Relaxed structures from a DFT study of the gas-phase protolysis Cu(iPr-amd) + HCl → CuCl + HiPr-amd; HiPr-amd: N,N'-diisopropylacetamidine, iPr-amd: N,N'-diisopropylacetamidinate

They can include metastable forms and fragments. Learned potentials proposed many of the starting structures.

The products' complex (8 C, 1 Cl, 1 Cu, 18 H and 2 N atoms, singlet), relaxed in ωB97X-D3(BJ):
30
pbc="F F F"
Cu 0.514 -1.643 0.871
C 0.078 2.394 -0.613
H 0.757 2.458 -1.475
H -0.857 2.908 -0.875
H 0.54 2.932 0.226
C -0.182 0.947 -0.245
N -1.473 0.568 -0.397
C -2.045 -0.768 -0.219
H -1.644 -1.183 0.722
C -1.674 -1.699 -1.374
H -0.584 -1.737 -1.519
H -2.141 -1.353 -2.312
H -2.014 -2.723 -1.16
C -3.555 -0.624 -0.057
H -4.009 -0.186 -0.964
H -3.804 0.014 0.805
H -4.011 -1.611 0.101
N 0.737 0.144 0.185
C 2.119 0.626 0.365
H 2.271 1.566 -0.187
C 2.374 0.885 1.85
H 1.682 1.645 2.245
H 3.406 1.232 2.016
H 2.223 -0.042 2.427
C 3.092 -0.405 -0.205
H 4.129 -0.044 -0.119
H 3.014 -1.36 0.342
H 2.876 -0.603 -1.266
Cl 0.27 -3.599 1.617
H -2.09 1.261 -0.784

The reactants' complex (8 C, 1 Cl, 1 Cu, 18 H and 2 N atoms, singlet), relaxed in ωB97X-D3(BJ):
30
pbc="F F F"
Cu 1.697 0.487 0.829
C -1.674 -0.672 -0.886
H -1.452 -1.41 -1.671
H -2.311 -1.168 -0.138
H -2.247 0.149 -1.335
C -0.397 -0.186 -0.235
N 0.509 -1.024 0.259
C 0.449 -2.464 0.116
H -0.604 -2.804 0.068
C 1.159 -2.923 -1.163
H 0.696 -2.473 -2.056
H 1.132 -4.02 -1.274
H 2.213 -2.601 -1.137
C 1.082 -3.106 1.351
H 0.55 -2.795 2.263
H 1.065 -4.207 1.289
H 2.131 -2.78 1.443
N -0.071 1.09 -0.088
C -0.935 2.202 -0.424
H -1.455 2.021 -1.386
C -1.999 2.439 0.655
H -2.638 3.306 0.415
H -1.51 2.623 1.626
H -2.647 1.556 0.771
C -0.064 3.445 -0.61
H -0.666 4.325 -0.889
H 0.464 3.674 0.332
H 0.692 3.271 -1.391
Cl 3.534 1.395 1.724
H 3.299 2.649 1.544
